Relaxed point defects in Mn3Pd4 (I4/mmm)

Each is one defect in a periodic cell, named by the atoms that it adds and removes. Nearby atoms may have rearranged, and its site needn't be the most stable one. Unless it was free, the lattice is the bulk crystal's, which may come from another functional.

One Mn vacancy (Mn29Pd40, net moment 5 μB), relaxed in r2SCAN:
69
Lattice="-8.5415 2.8367 0 -2.8603 -8.5493 0 -1.4183 4.2707 12.7216" pbc="T T T"
Mn -2.857 -5.76 0
Mn -8.614 -5.707 0
Mn -5.699 -5.717 0.001
Mn -8.563 -2.863 0
Mn -5.701 -2.856 0
Mn -2.839 -2.849 0
Mn -8.545 0.048 0
Mn -5.703 0.005 -0.001
Mn -2.787 -0.006 0
Pd -4.267 -7.143 1.799
Pd -9.989 -4.299 1.801
Pd -7.13 -4.287 1.792
Pd -4.274 -4.281 1.792
Pd -9.972 -1.438 1.79
Pd -7.129 -1.431 1.792
Pd -4.273 -1.426 1.792
Pd -1.414 -1.414 1.802
Pd -7.136 1.431 1.798
Pd -4.271 1.418 1.786
Mn -5.698 -5.716 3.616
Mn -2.855 -5.705 3.629
Mn -8.559 -2.869 3.618
Mn -5.701 -2.856 3.623
Mn -2.842 -2.843 3.618
Mn -8.546 -0.008 3.628
Mn -5.707 0.003 3.617
Mn -2.845 -0.003 3.628
Mn -8.541 2.836 3.637
Mn -5.698 2.838 3.627
Pd -9.975 -4.289 5.369
Pd -7.129 -4.284 5.355
Pd -4.279 -4.278 5.354
Pd -9.97 -1.438 5.36
Pd -7.125 -1.434 5.359
Pd -4.276 -1.428 5.355
Pd -9.967 1.411 5.369
Pd -7.119 1.413 5.37
Pd -4.273 1.418 5.361
Pd -1.423 1.422 5.367
Pd -11.397 -2.864 7.354
Pd -8.547 -2.86 7.361
Pd -5.701 -2.855 7.351
Pd -2.853 -2.853 7.352
Pd -8.544 -0.014 7.367
Pd -5.696 -0.008 7.363
Pd -2.85 -0.004 7.362
Pd -8.541 2.836 7.367
Pd -5.691 2.842 7.367
Pd -2.845 2.847 7.352
Mn -7.122 -4.28 9.095
Mn -4.279 -4.278 9.085
Mn -9.975 -1.439 9.094
Mn -7.114 -1.445 9.105
Mn -4.274 -1.434 9.093
Mn -9.978 1.401 9.103
Mn -7.119 1.414 9.098
Mn -4.261 1.427 9.103
Mn -9.965 4.263 9.093
Mn -7.122 4.274 9.106
Pd -8.549 -2.86 10.936
Pd -5.684 -2.873 10.923
Pd -11.407 -0.028 10.92
Pd -8.547 -0.016 10.93
Pd -5.691 -0.011 10.93
Pd -2.848 -0.004 10.932
Pd -8.546 2.839 10.929
Pd -5.691 2.845 10.93
Pd -2.831 2.857 10.92
Pd -8.553 5.702 10.922

One Pd vacancy (Mn30Pd39, net moment 0.3 μB), relaxed in r2SCAN:
69
Lattice="-8.5415 2.8367 0 -2.8603 -8.5493 0 -1.4183 4.2707 12.7216" pbc="T T T"
Mn -8.546 -2.859 0
Mn -5.702 -2.854 0.002
Mn -5.7 -0.011 0
Pd -4.281 -7.128 1.798
Pd -9.976 -4.288 1.802
Pd -7.127 -4.286 1.811
Pd -4.276 -4.279 1.809
Pd -9.971 -1.438 1.809
Pd -7.125 -1.434 1.809
Pd -4.275 -1.428 1.811
Pd -1.425 -1.425 1.802
Pd -7.12 1.415 1.803
Pd -4.271 1.418 1.808
Mn -2.856 -5.71 3.648
Mn -5.701 -2.857 3.639
Mn -8.546 -0.004 3.649
Mn -2.841 -0.003 3.648
Mn -8.542 2.837 3.646
Mn -5.7 2.839 3.649
Mn -5.691 -5.72 3.654
Mn -8.56 -2.87 3.653
Mn -2.842 -2.843 3.652
Mn -5.71 0.006 3.655
Pd -9.991 -4.303 5.396
Pd -7.125 -4.287 5.367
Pd -4.274 -4.277 5.367
Pd -9.972 -1.439 5.373
Pd -7.127 -1.437 5.367
Pd -4.277 -1.427 5.367
Pd -9.953 1.426 5.396
Pd -7.136 1.429 5.399
Pd -4.271 1.418 5.372
Pd -1.406 1.407 5.399
Pd -11.397 -2.873 7.358
Pd -8.554 -2.872 7.359
Pd -5.701 -2.856 7.359
Pd -2.847 -2.839 7.36
Pd -8.547 -0.002 7.356
Pd -5.711 0 7.361
Pd -2.84 -0.005 7.357
Pd -5.701 2.843 7.357
Pd -2.83 2.837 7.362
Mn -9.954 1.424 9.05
Mn -7.144 1.44 9.039
Mn -9.94 4.234 9.04
Mn -7.127 4.25 9.05
Mn -7.125 -4.284 9.085
Mn -4.277 -4.279 9.085
Mn -9.971 -1.437 9.081
Mn -7.125 -1.432 9.084
Mn -4.276 -1.428 9.085
Mn -4.271 1.419 9.082
Pd -8.553 -2.862 10.91
Pd -5.701 -2.855 10.916
Pd -11.389 -0.013 10.909
Pd -8.544 -0.002 10.902
Pd -5.7 -0.001 10.908
Pd -2.84 -0.003 10.901
Pd -8.541 2.836 10.887
Pd -5.703 2.84 10.901
Pd -2.842 2.839 10.908
Pd -8.537 5.675 10.901
Mn -12.816 -1.445 12.713
Mn -9.97 -1.438 12.716
Mn -7.126 -1.43 12.719
Mn -4.272 -1.425 12.716
Mn -4.272 1.419 12.719
Mn -9.963 4.255 12.719
Mn -4.271 4.264 12.716
